Relaxed point defects in B12SiC2 (Cm)

Each is one defect in a periodic cell, named by the atoms that it adds and removes. Nearby atoms may have rearranged, and its site needn't be the most stable one. Unless it was free, the lattice is the bulk crystal's, which may come from another functional.

Si in place of one C atom (B96C15Si9, charge +2), loosely relaxed in r2SCAN:
120
Lattice="-8.8927 -5.6982 -0.0002 8.8927 -5.6982 0.0002 -5.7198 0 9.4186" pbc="T T T"
B -8.87 -5.699 0.006
B -3.558 -7.073 0.549
B -3.557 -4.32 0.546
B 0.919 -9.892 0.583
B 0.881 -7.21 0.585
B 5.363 -7.015 0.556
B 5.363 -4.381 0.555
B 0.88 -4.187 0.586
B 0.922 -1.505 0.582
B -5.012 -7.699 1.401
B 3.887 -7.561 1.41
B 3.888 -3.831 1.413
B -5.012 -3.692 1.398
B -0.516 -10.483 1.47
B -1.973 -9.545 1.537
B -2.007 -7.595 1.534
B -6.407 -6.697 1.511
B 2.431 -6.656 1.538
B -0.572 -6.624 1.453
B -0.574 -4.769 1.452
B -6.411 -4.702 1.508
B 2.428 -4.744 1.535
B -2.005 -3.805 1.537
B -1.976 -1.857 1.534
B -0.512 -0.912 1.471
B -3.557 -7.242 2.284
B 5.397 -7.025 2.327
B 5.397 -4.372 2.328
B -3.56 -4.156 2.281
B -7.898 -7.179 2.361
B 0.931 -7.182 2.355
B -7.9 -4.218 2.361
B 0.929 -4.215 2.355
B -4.39 -8.638 2.785
B 0.062 -5.698 2.82
B -4.391 -2.758 2.782
B -2.624 -8.596 2.913
B -8.724 -5.699 2.853
B -6.907 -5.697 2.916
B 1.824 -5.697 2.932
B -2.625 -2.802 2.914
C 0.813 -8.553 3.243
Si -3.995 -5.698 3.24
C 5.273 -5.699 3.234
C 0.816 -2.846 3.243
B -0.54 -8.556 3.783
B 3.935 -5.697 3.795
B -0.535 -2.841 3.787
C -1.877 -8.537 4.38
C -6.055 -5.701 4.396
C 2.597 -5.697 4.38
C -1.873 -2.856 4.381
Si -5.294 -8.595 4.496
Si -9.707 -5.7 4.525
Si -0.856 -5.699 4.518
Si -5.298 -2.798 4.49
B 1.577 -8.54 4.688
B 6.044 -5.698 4.685
B 1.577 -2.857 4.691
B -2.863 -5.692 4.849
B -4.607 -5.646 5.198
B -1.944 -9.892 5.278
B -1.966 -7.225 5.311
B -6.371 -7.061 5.27
B 2.485 -7.03 5.289
B 2.49 -4.364 5.291
B -6.369 -4.339 5.269
B -1.959 -4.168 5.313
B -1.943 -1.503 5.278
B -3.396 -10.475 6.144
B -7.854 -7.616 6.146
B 1.031 -7.631 6.147
B -7.852 -3.779 6.147
B -3.394 -0.917 6.144
B -4.834 -9.527 6.231
B -4.897 -7.573 6.222
B -9.291 -6.669 6.242
B -0.431 -6.688 6.231
B -3.391 -6.616 6.239
B -3.38 -4.763 6.244
B -9.293 -4.73 6.239
B -0.428 -4.716 6.233
B -4.892 -3.829 6.218
B 1.036 -3.765 6.153
B -4.836 -1.873 6.224
B -6.341 -10.026 7.059
B -10.797 -7.175 7.052
B -1.907 -7.195 7.099
B -6.384 -7.071 7.066
B -6.384 -4.327 7.069
B -10.798 -4.22 7.052
B -1.9 -4.198 7.102
B -6.341 -1.372 7.058
B -7.223 -8.552 7.526
B -11.665 -5.697 7.521
B -7.221 -2.843 7.526
B -5.46 -8.544 7.642
B -9.908 -5.698 7.632
B -2.766 -5.696 7.606
B -1.018 -5.697 7.644
B -5.46 -2.853 7.643
C -2.043 -8.552 7.941
C -6.506 -5.699 7.943
C 2.448 -5.699 7.941
C -2.039 -2.842 7.944
B -3.368 -8.558 8.539
B -7.848 -5.699 8.518
B 1.128 -5.697 8.525
B -3.361 -2.837 8.545
C -4.713 -8.544 9.098
C -9.18 -5.698 9.111
C -0.227 -5.698 9.056
C -4.71 -2.853 9.096
Si -8.134 -8.564 9.235
Si -12.572 -5.7 9.229
Si -8.133 -2.835 9.233
Si -3.732 -5.7 9.266
B -1.271 -8.51 9.381
B -5.751 -5.699 9.413
B -1.271 -2.885 9.386

Si in place of one C atom (B96C15Si9, charge +4), loosely relaxed in r2SCAN:
120
Lattice="-8.8927 -5.6982 -0.0002 8.8927 -5.6982 0.0002 -5.7198 0 9.4186" pbc="T T T"
B 0.003 -5.698 0.04
B 0.901 -9.872 0.567
B 0.905 -7.201 0.616
B -3.509 -7.039 0.576
B 5.334 -7.037 0.596
B -3.507 -4.353 0.581
B 5.334 -4.352 0.595
B 0.903 -4.195 0.616
B 0.891 -1.527 0.562
B -6.469 -6.683 1.429
B -6.44 -4.74 1.438
B -4.942 -3.781 1.448
B -0.524 -10.462 1.487
B -4.948 -7.608 1.456
B 3.88 -7.62 1.469
B -0.544 -6.615 1.488
B -0.546 -4.775 1.486
B 3.883 -3.77 1.476
B -0.53 -0.925 1.48
B -1.979 -9.508 1.574
B -1.992 -7.553 1.566
B 2.451 -6.671 1.569
B 2.448 -4.726 1.566
B -1.985 -3.839 1.571
B -1.987 -1.881 1.566
B -5.216 -5.786 2.314
B -3.504 -10.031 2.368
B -7.933 -7.197 2.352
B 0.951 -7.178 2.386
B -3.515 -7.082 2.383
B -3.51 -4.307 2.381
B -7.917 -4.205 2.358
B 0.949 -4.217 2.385
B -3.509 -1.363 2.366
B -4.362 -8.556 2.847
B -8.757 -5.7 2.847
B -6.985 -5.711 2.801
B -4.364 -2.843 2.838
B 0.079 -5.696 2.86
B -2.601 -8.553 2.957
B 1.837 -5.696 2.961
B -2.601 -2.839 2.955
C 5.248 -5.697 3.249
C 0.852 -8.568 3.262
C -3.856 -5.691 3.266
C 0.847 -2.832 3.263
B -0.499 -8.547 3.82
B 3.903 -5.696 3.806
B -0.503 -2.849 3.819
Si -5.639 -5.689 4.29
C -1.843 -8.535 4.395
C 2.58 -5.696 4.424
C -1.845 -2.861 4.394
Si -9.713 -5.702 4.533
Si -0.877 -5.7 4.535
Si -5.26 -8.551 4.555
Si -5.253 -2.849 4.553
B 1.571 -8.521 4.733
B -2.949 -5.701 4.735
B 6.036 -5.696 4.681
B 1.574 -2.856 4.731
B -1.933 -9.881 5.28
B -1.981 -7.209 5.302
B 2.46 -7.03 5.306
B 2.468 -4.356 5.304
B -1.984 -4.185 5.302
B -1.931 -1.515 5.28
B -6.359 -7.114 5.442
B -6.363 -4.274 5.445
B -3.393 -10.455 6.132
B -3.375 -0.937 6.12
B -7.85 -7.624 6.197
B 1.014 -7.62 6.183
B -3.412 -6.623 6.205
B -3.414 -4.77 6.203
B -0.426 -4.728 6.25
B -7.842 -3.753 6.195
B 1.022 -3.762 6.179
B -4.845 -9.525 6.285
B -4.836 -7.587 6.328
B -9.282 -6.653 6.257
B -0.424 -6.667 6.255
B -9.292 -4.753 6.253
B -4.831 -3.812 6.336
B -4.86 -1.885 6.291
B -6.369 -10.016 7.082
B -10.794 -7.187 7.059
B -1.917 -7.179 7.082
B -10.796 -4.213 7.062
B -1.917 -4.216 7.081
B -6.369 -1.375 7.085
B -6.344 -7.077 7.161
B -6.343 -4.316 7.166
B -11.672 -5.698 7.497
B -7.226 -8.552 7.573
B -9.911 -5.697 7.648
B -2.779 -5.697 7.569
B -1.026 -5.697 7.649
B -7.228 -2.837 7.576
B -5.467 -8.561 7.697
B -5.468 -2.834 7.698
C -2.036 -8.555 7.958
C -6.474 -5.696 8.005
C 2.394 -5.692 7.96
C -2.036 -2.84 7.96
B -3.369 -8.531 8.529
B 1.031 -5.696 8.489
B -3.373 -2.867 8.525
B -7.814 -5.695 8.558
C -4.701 -8.538 9.129
Si -12.641 -5.698 9.131
C -9.166 -5.697 9.108
C -0.279 -5.695 9.121
C -4.705 -2.858 9.125
Si -8.13 -8.559 9.27
Si -3.694 -5.698 9.274
Si -8.134 -2.838 9.275
B -10.167 -8.537 9.41
B 3.161 -5.699 9.409
B -10.167 -2.853 9.41

Si in place of one C atom (B96C15Si9, charge -2), loosely relaxed in r2SCAN:
120
Lattice="-8.8927 -5.6982 -0.0002 8.8927 -5.6982 0.0002 -5.7198 0 9.4186" pbc="T T T"
B -0.001 -5.702 0
B -3.521 -4.294 0.532
B 0.933 -9.884 0.591
B 0.91 -7.202 0.592
B -3.537 -7.074 0.553
B 5.376 -6.999 0.565
B 5.373 -4.373 0.574
B 0.914 -4.19 0.584
B 0.924 -1.499 0.583
B -0.541 -10.472 1.422
B -4.991 -7.679 1.437
B 3.921 -7.565 1.427
B -0.54 -4.764 1.449
B 3.909 -3.814 1.436
B -4.945 -3.692 1.436
B -0.533 -0.895 1.415
B -1.979 -9.538 1.524
B -1.977 -7.618 1.515
B 2.459 -6.655 1.547
B -0.546 -6.622 1.46
B 2.453 -4.744 1.545
B -1.94 -3.744 1.486
B -1.959 -1.826 1.497
B -6.417 -6.69 1.569
B -6.381 -4.708 1.632
B -3.425 -4.137 2.233
B -3.485 -10.051 2.35
B -3.496 -7.219 2.27
B -3.446 -1.313 2.322
B -7.945 -7.179 2.355
B 0.949 -7.181 2.367
B -7.973 -4.215 2.351
B 0.952 -4.22 2.361
B -4.361 -8.603 2.808
B -8.842 -5.687 2.801
B 0.077 -5.696 2.839
B -4.313 -2.73 2.788
B -2.594 -8.588 2.918
B 1.847 -5.707 2.942
B -2.568 -2.775 2.896
B -7.112 -5.699 2.977
C 5.301 -5.692 3.244
C 0.804 -8.55 3.25
Si -3.741 -5.657 3.27
C 0.816 -2.854 3.251
B -0.512 -8.54 3.847
B 3.965 -5.754 3.812
B -5.492 -5.099 3.814
B -0.524 -2.856 3.811
C -1.857 -8.546 4.408
C 2.626 -5.733 4.386
Si -5.318 -3.115 4.394
C -1.848 -2.849 4.401
Si -5.281 -8.508 4.524
C -6.645 -5.747 4.528
Si -9.692 -5.7 4.553
Si -0.842 -5.7 4.561
B -11.732 -5.703 4.712
B -7.338 -2.866 4.747
B 1.582 -2.881 4.723
B -2.799 -5.698 4.879
B -1.951 -9.9 5.304
B -1.936 -7.203 5.34
B -6.473 -7.063 5.312
B 2.547 -7.106 5.276
B -6.581 -4.413 5.344
B 2.522 -4.374 5.285
B -1.942 -4.193 5.339
B -1.944 -1.504 5.296
B -3.411 -10.487 6.166
B -4.84 -9.516 6.236
B -7.866 -7.684 6.202
B 1.068 -7.599 6.159
B -3.384 -6.617 6.235
B -3.394 -4.783 6.241
B 1.062 -3.809 6.179
B -4.858 -1.934 6.179
B -3.415 -0.943 6.152
B -4.846 -7.568 6.256
B -9.292 -6.694 6.269
B -0.369 -6.663 6.268
B -9.31 -4.721 6.282
B -0.38 -4.74 6.266
B -4.852 -3.841 6.273
B -7.899 -3.737 6.255
B -6.314 -1.385 7.048
B -6.329 -10.047 7.058
B -10.807 -7.187 7.067
B -1.883 -7.184 7.092
B -6.371 -7.093 7.079
B -6.394 -4.334 7.077
B -10.817 -4.231 7.072
B -1.885 -4.221 7.094
B -7.205 -8.594 7.548
B -11.681 -5.714 7.544
B -5.45 -8.555 7.636
B -9.918 -5.707 7.648
B -2.728 -5.704 7.595
B -5.444 -2.852 7.617
B -7.212 -2.809 7.551
B -0.972 -5.699 7.655
C 2.483 -5.712 7.931
C -2.028 -8.552 7.953
C -6.501 -5.718 7.971
C -2.036 -2.858 7.959
B -3.36 -8.544 8.525
B 1.159 -5.789 8.527
B -7.838 -5.68 8.533
B -3.392 -2.859 8.486
C -4.694 -8.543 9.107
C -9.173 -5.691 9.115
C -0.196 -5.682 9.08
C -4.705 -2.844 9.103
Si -8.136 -8.58 9.226
Si -8.111 -2.784 9.204
Si -12.542 -5.696 9.288
Si -3.69 -5.699 9.26
B -1.25 -8.514 9.391
B -14.571 -5.695 9.398
B -1.274 -2.873 9.401

Si in place of one C atom (B96C15Si9, charge -4), loosely relaxed in r2SCAN:
120
Lattice="-8.8927 -5.6982 -0.0002 8.8927 -5.6982 0.0002 -5.7198 0 9.4186" pbc="T T T"
B -3.511 -7.101 0.535
B 0.933 -9.901 0.577
B 0.91 -7.235 0.573
B 5.385 -7.03 0.579
B 5.396 -4.392 0.561
B -3.524 -4.324 0.551
B 0.94 -4.221 0.579
B 0.949 -1.523 0.597
B -0.519 -10.503 1.418
B -4.942 -7.702 1.434
B 3.918 -7.595 1.428
B -0.522 -6.642 1.449
B -0.51 -4.78 1.443
B 3.934 -3.835 1.414
B -4.981 -3.721 1.428
B -0.53 -0.932 1.426
B -1.945 -9.568 1.506
B -1.932 -7.655 1.487
B 2.467 -6.682 1.536
B 2.474 -4.772 1.497
B -1.949 -3.785 1.532
B -1.966 -1.872 1.531
B -6.389 -6.707 1.614
B -6.415 -4.716 1.552
B -3.423 -7.256 2.235
B -3.437 -10.079 2.322
B 0.982 -7.2 2.328
B -3.489 -4.184 2.272
B 0.994 -4.227 2.338
B -7.941 -4.232 2.354
B 0.908 -1.525 2.373
B -3.472 -1.356 2.351
B -4.31 -8.662 2.787
B -8.828 -5.723 2.803
B 0.103 -5.746 2.813
B -4.347 -2.801 2.804
B -2.555 -8.609 2.901
B 1.861 -5.699 2.917
B -2.574 -2.814 2.948
B -7.098 -5.707 2.959
C 0.838 -8.551 3.238
C 5.309 -5.705 3.24
C 0.793 -2.886 3.244
Si -3.729 -5.743 3.291
B -0.496 -8.469 3.81
B -5.49 -6.302 3.843
B 3.973 -5.649 3.807
B -0.508 -3.317 3.91
C -1.821 -8.509 4.398
Si -5.306 -8.301 4.413
C 2.637 -5.662 4.378
C -1.869 -2.831 4.433
Si -9.685 -5.716 4.543
C -6.64 -5.632 4.52
Si -0.785 -5.452 4.482
Si -5.261 -2.887 4.526
B 1.598 -8.506 4.714
B -11.718 -5.681 4.712
B 1.542 -2.852 4.718
B -2.748 -5.656 4.883
B -1.92 -9.871 5.291
B -1.891 -7.144 5.331
B -6.583 -6.977 5.307
B 2.536 -7.019 5.277
B -6.468 -4.318 5.307
B 2.556 -4.286 5.274
B -1.936 -1.494 5.292
B -2.02 -4.127 5.39
B -3.399 -10.438 6.15
B -4.844 -9.476 6.188
B -7.883 -7.647 6.235
B 1.063 -7.557 6.158
B -3.333 -6.617 6.23
B -0.366 -6.596 6.199
B 1.068 -3.77 6.163
B -7.864 -3.692 6.192
B -4.828 -1.875 6.234
B -3.39 -0.893 6.165
B -4.788 -7.582 6.289
B -9.298 -6.671 6.275
B -3.391 -4.776 6.275
B -9.291 -4.694 6.253
B -0.375 -4.698 6.298
B -4.842 -3.829 6.268
B -6.366 -7.061 7.049
B -6.306 -10.002 7.051
B -10.804 -7.15 7.069
B -1.829 -7.158 7.069
B -6.373 -4.292 7.074
B -10.805 -4.185 7.07
B -1.882 -4.195 7.103
B -6.322 -1.345 7.05
B -7.19 -8.567 7.545
B -11.668 -5.666 7.54
B -7.21 -2.788 7.541
B -5.415 -8.543 7.625
B -9.906 -5.678 7.639
B -2.71 -5.695 7.599
B -0.954 -5.688 7.647
B -5.45 -2.836 7.636
C -2.018 -8.514 7.945
C 2.484 -5.685 7.928
C -6.489 -5.68 7.953
C -2.018 -2.825 7.962
B -3.396 -8.288 8.462
B -7.82 -5.718 8.525
B 1.163 -5.622 8.524
B -3.35 -2.89 8.526
C -4.698 -8.577 9.104
C -9.155 -5.705 9.11
C -0.184 -5.717 9.088
C -4.687 -2.865 9.101
Si -8.093 -8.609 9.203
Si -3.664 -5.781 9.216
Si -8.126 -2.822 9.236
Si -12.54 -5.695 9.273
B -1.268 -8.523 9.386
B -14.564 -5.707 9.4
B -5.699 -5.711 9.405
B -1.236 -2.877 9.39

Si in place of one C atom (B96C15Si9, charge +3, atomic moments summing to 0.7 μB), loosely relaxed in r2SCAN:
120
Lattice="-8.8927 -5.6982 -0.0002 8.8927 -5.6982 0.0002 -5.7198 0 9.4186" pbc="T T T"
B 0 -5.697 0.027
B 0.901 -9.872 0.569
B 0.904 -7.201 0.61
B -3.51 -7.041 0.583
B 5.336 -7.037 0.595
B -3.511 -4.352 0.586
B 5.335 -4.355 0.595
B 0.903 -4.194 0.61
B 0.894 -1.525 0.563
B -6.464 -6.685 1.436
B -6.444 -4.731 1.444
B -0.525 -10.462 1.486
B -4.947 -7.616 1.46
B 3.883 -7.617 1.47
B -0.546 -6.615 1.479
B -0.548 -4.774 1.478
B -4.944 -3.771 1.454
B 3.884 -3.773 1.476
B -0.53 -0.925 1.479
B -1.98 -9.51 1.57
B -1.993 -7.559 1.567
B 2.45 -6.669 1.565
B 2.447 -4.729 1.562
B -1.989 -3.837 1.571
B -1.987 -1.882 1.563
B -3.5 -10.032 2.369
B -7.937 -7.199 2.352
B 0.948 -7.176 2.381
B -3.517 -7.082 2.385
B -5.267 -5.765 2.385
B -3.516 -4.309 2.384
B -7.925 -4.2 2.356
B 0.947 -4.219 2.381
B -3.503 -1.363 2.367
B -4.361 -8.562 2.85
B -7.003 -5.706 2.794
B -4.363 -2.835 2.844
B -8.764 -5.699 2.85
B 0.076 -5.697 2.853
B -2.6 -8.554 2.956
B 1.836 -5.697 2.957
B -2.601 -2.84 2.953
C 0.851 -8.56 3.264
C -3.866 -5.694 3.261
C 5.259 -5.698 3.254
C 0.848 -2.837 3.263
B -0.494 -8.546 3.832
B 3.917 -5.697 3.815
B -0.496 -2.851 3.83
Si -5.725 -5.688 4.342
C -1.843 -8.54 4.397
C 2.588 -5.697 4.413
C -1.844 -2.855 4.396
Si -9.704 -5.701 4.548
Si -0.892 -5.698 4.528
Si -5.251 -8.584 4.565
Si -5.249 -2.817 4.56
B 1.59 -8.516 4.734
B -11.74 -5.697 4.693
B -2.972 -5.699 4.729
B 1.594 -2.869 4.733
B -1.934 -9.884 5.29
B -1.989 -7.209 5.298
B 2.476 -7.021 5.311
B 2.481 -4.37 5.311
B -1.991 -4.185 5.299
B -1.931 -1.512 5.29
B -6.343 -7.166 5.411
B -6.35 -4.222 5.411
B -3.378 -0.923 6.144
B -3.388 -10.47 6.15
B -7.846 -7.633 6.191
B 1.022 -7.61 6.179
B -0.426 -6.663 6.249
B -3.423 -6.628 6.201
B -3.425 -4.763 6.199
B -0.428 -4.733 6.245
B -7.844 -3.75 6.192
B 1.027 -3.775 6.178
B -4.839 -9.547 6.287
B -4.835 -7.618 6.318
B -9.275 -6.666 6.263
B -9.282 -4.736 6.259
B -4.835 -3.783 6.32
B -4.847 -1.857 6.286
B -6.365 -10.033 7.086
B -10.787 -7.184 7.065
B -1.92 -7.177 7.076
B -6.343 -7.087 7.136
B -6.345 -4.308 7.138
B -10.789 -4.213 7.066
B -1.921 -4.218 7.076
B -6.366 -1.361 7.086
B -11.65 -5.698 7.508
B -7.223 -8.559 7.567
B -2.786 -5.697 7.562
B -1.032 -5.696 7.644
B -7.226 -2.832 7.569
B -5.464 -8.571 7.688
B -9.897 -5.697 7.651
B -5.466 -2.825 7.687
C -2.035 -8.552 7.959
C -6.469 -5.697 7.98
C 2.388 -5.696 7.977
C -2.037 -2.844 7.961
B -3.373 -8.532 8.52
B -7.806 -5.697 8.543
B 1.029 -5.698 8.502
B -3.378 -2.865 8.516
C -4.702 -8.541 9.126
Si -12.633 -5.698 9.14
C -9.151 -5.697 9.114
C -0.287 -5.696 9.118
C -4.706 -2.854 9.123
Si -8.133 -8.558 9.268
Si -3.697 -5.7 9.27
Si -8.134 -2.841 9.27
B -1.274 -8.547 9.413
B 3.166 -5.699 9.415
B -1.274 -2.845 9.412

Si in place of one C atom (B96C15Si9, charge +1, atomic moments summing to 0.6 μB), loosely relaxed in r2SCAN:
120
Lattice="-8.8927 -5.6982 -0.0002 8.8927 -5.6982 0.0002 -5.7198 0 9.4186" pbc="T T T"
B -8.863 -5.702 0
B 5.367 -7.004 0.543
B -3.54 -4.306 0.516
B 0.929 -9.895 0.589
B 0.884 -7.214 0.587
B -3.561 -7.074 0.551
B 5.358 -4.373 0.564
B 0.895 -4.194 0.587
B 0.925 -1.505 0.586
B -5.014 -7.69 1.418
B 3.896 -7.56 1.4
B -0.559 -4.765 1.447
B 3.889 -3.823 1.428
B -4.991 -3.7 1.4
B -0.518 -10.482 1.459
B -1.976 -9.543 1.535
B -2.004 -7.6 1.532
B -6.41 -6.691 1.537
B 2.434 -6.66 1.539
B -0.569 -6.623 1.456
B -6.4 -4.716 1.536
B 2.434 -4.748 1.539
B -1.97 -3.771 1.499
B -1.964 -1.843 1.519
B -0.512 -0.906 1.46
B -3.497 -4.128 2.22
B -3.495 -10.061 2.335
B -3.552 -7.237 2.282
B 5.407 -7.015 2.314
B -7.91 -7.179 2.366
B 0.931 -7.183 2.359
B -7.908 -4.224 2.363
B 0.935 -4.216 2.361
B -4.388 -8.627 2.805
B -8.746 -5.699 2.843
B 0.058 -5.697 2.828
B -4.364 -2.75 2.754
B -2.618 -8.595 2.916
B 1.825 -5.704 2.935
B -2.603 -2.79 2.898
B -6.943 -5.698 2.955
C 0.811 -8.555 3.245
C 5.277 -5.697 3.233
Si -3.789 -5.644 3.221
C 0.82 -2.848 3.251
B -0.538 -8.56 3.792
B 3.941 -5.698 3.798
B -0.525 -2.853 3.806
C -1.872 -8.549 4.387
C -6.207 -5.72 4.443
C 2.603 -5.712 4.38
C -1.871 -2.867 4.382
Si -5.282 -8.561 4.527
Si -9.709 -5.706 4.527
Si -0.877 -5.702 4.529
Si -5.28 -2.853 4.459
B 1.586 -8.548 4.69
B 1.586 -2.859 4.708
B -2.851 -0.009 4.691
B -4.783 -5.015 4.843
B -2.873 -5.709 4.882
B -1.955 -9.902 5.284
B -1.971 -7.235 5.327
B -6.375 -7.055 5.306
B 2.49 -7.045 5.283
B -6.47 -4.376 5.299
B 2.495 -4.37 5.293
B -1.964 -4.185 5.329
B -1.939 -1.514 5.28
B 1.044 -7.623 6.144
B -3.395 -0.937 6.144
B -3.409 -10.491 6.153
B -4.848 -9.539 6.245
B -7.847 -7.637 6.161
B -9.285 -6.68 6.246
B -0.417 -6.681 6.238
B -3.411 -4.818 6.236
B -9.306 -4.735 6.244
B -0.426 -4.727 6.24
B -7.88 -3.761 6.174
B -4.89 -3.838 6.24
B 1.035 -3.782 6.159
B -4.835 -1.91 6.201
B -4.853 -7.619 6.266
B -3.401 -6.682 6.253
B -6.328 -1.382 7.045
B -6.354 -10.047 7.062
B -10.795 -7.187 7.055
B -1.899 -7.201 7.09
B -6.36 -7.09 7.073
B -6.401 -4.333 7.093
B -10.809 -4.23 7.056
B -1.917 -4.21 7.093
B -7.224 -8.571 7.535
B -11.669 -5.713 7.526
B -7.22 -2.837 7.525
B -5.467 -8.573 7.647
B -9.911 -5.707 7.632
B -2.774 -5.722 7.594
B -1.018 -5.696 7.64
B -5.464 -2.862 7.644
C -2.042 -8.561 7.942
C 2.448 -5.725 7.943
C -2.038 -2.853 7.948
C -6.503 -5.713 7.956
B -3.378 -8.557 8.518
B -7.843 -5.71 8.525
B 1.123 -5.703 8.519
B -3.358 -2.844 8.545
C -4.711 -8.553 9.105
C -9.179 -5.699 9.107
C -0.229 -5.681 9.057
C -4.707 -2.857 9.096
Si -8.138 -8.567 9.232
Si -12.562 -5.704 9.247
Si -8.132 -2.812 9.212
Si -3.722 -5.71 9.265
B -1.272 -8.513 9.373
B -5.742 -5.703 9.417
B -1.276 -2.882 9.395

Si in place of one C atom (B96C15Si9, charge -1, atomic moments summing to 0.5 μB), loosely relaxed in r2SCAN:
120
Lattice="-8.8927 -5.6982 -0.0002 8.8927 -5.6982 0.0002 -5.7198 0 9.4186" pbc="T T T"
B -0.002 -5.701 0
B -3.519 -4.301 0.528
B 0.924 -9.885 0.588
B 0.906 -7.204 0.59
B -3.545 -7.073 0.555
B 5.382 -7.004 0.56
B 5.365 -4.369 0.577
B 0.914 -4.191 0.586
B 0.924 -1.502 0.584
B -0.544 -10.473 1.423
B -4.999 -7.678 1.437
B 3.919 -7.568 1.423
B -0.539 -4.763 1.449
B 3.903 -3.814 1.439
B -4.953 -3.7 1.427
B -0.531 -0.9 1.424
B -1.983 -9.538 1.528
B -1.985 -7.611 1.521
B 2.456 -6.659 1.546
B -0.55 -6.62 1.46
B 2.451 -4.745 1.545
B -1.938 -3.748 1.488
B -1.959 -1.834 1.502
B -6.426 -6.697 1.56
B -6.393 -4.713 1.598
B -3.429 -4.139 2.228
B -3.511 -7.216 2.276
B -7.967 -4.213 2.349
B -3.46 -1.32 2.326
B -3.489 -10.052 2.35
B -7.946 -7.184 2.356
B 0.946 -7.18 2.364
B 0.952 -4.22 2.362
B -4.369 -8.604 2.811
B -8.837 -5.687 2.804
B 0.077 -5.696 2.838
B -4.32 -2.756 2.781
B -2.602 -8.585 2.919
B 1.845 -5.705 2.94
B -2.569 -2.783 2.897
B -7.102 -5.702 2.961
C 0.806 -8.549 3.25
C 5.293 -5.695 3.244
Si -3.721 -5.641 3.27
C 0.818 -2.854 3.254
B -0.525 -8.544 3.827
B 3.958 -5.725 3.813
B -0.521 -2.857 3.816
B -5.48 -5.172 3.858
C -1.861 -8.545 4.404
C 2.62 -5.723 4.388
C -1.85 -2.853 4.399
Si -5.283 -8.515 4.529
C -6.634 -5.763 4.53
Si -9.702 -5.701 4.547
Si -5.29 -3.021 4.451
Si -0.834 -5.7 4.562
B 1.566 -8.55 4.727
B -11.737 -5.703 4.711
B 1.58 -2.88 4.728
B -2.79 -5.696 4.881
B -1.952 -9.897 5.3
B -1.934 -7.205 5.339
B -6.474 -7.075 5.325
B 2.532 -7.088 5.273
B -6.526 -4.4 5.319
B 2.515 -4.37 5.29
B -1.935 -4.194 5.341
B -1.943 -1.508 5.295
B -3.408 -10.484 6.166
B -4.84 -9.518 6.24
B -7.87 -7.685 6.207
B 1.065 -7.606 6.163
B -3.385 -6.619 6.232
B -3.383 -4.783 6.24
B 1.058 -3.807 6.184
B -7.885 -3.736 6.214
B -4.843 -1.929 6.199
B -3.407 -0.939 6.156
B -4.848 -7.572 6.258
B -9.29 -6.693 6.264
B -0.372 -6.668 6.269
B -9.303 -4.722 6.267
B -0.38 -4.74 6.269
B -4.835 -3.842 6.277
B -6.319 -1.384 7.045
B -6.332 -10.047 7.062
B -10.802 -7.185 7.068
B -1.885 -7.186 7.092
B -6.372 -7.094 7.084
B -6.373 -4.335 7.077
B -10.81 -4.228 7.068
B -1.885 -4.22 7.097
B -11.672 -5.71 7.543
B -7.205 -2.823 7.538
B -7.208 -8.593 7.555
B -5.451 -8.557 7.64
B -9.911 -5.704 7.642
B -2.731 -5.705 7.594
B -5.447 -2.857 7.626
B -0.978 -5.699 7.654
C 2.47 -5.719 7.935
C -2.029 -8.552 7.951
C -6.499 -5.713 7.967
C -2.031 -2.856 7.959
B -3.364 -8.544 8.518
B -7.836 -5.695 8.531
B 1.141 -5.724 8.518
B -3.376 -2.856 8.507
C -4.696 -8.545 9.106
C -9.171 -5.696 9.112
C -0.204 -5.679 9.082
C -4.703 -2.846 9.101
Si -8.139 -8.574 9.235
Si -8.116 -2.8 9.205
Si -12.548 -5.697 9.277
Si -3.692 -5.703 9.261
B -1.258 -8.516 9.388
B -14.576 -5.697 9.401
B -1.275 -2.872 9.404
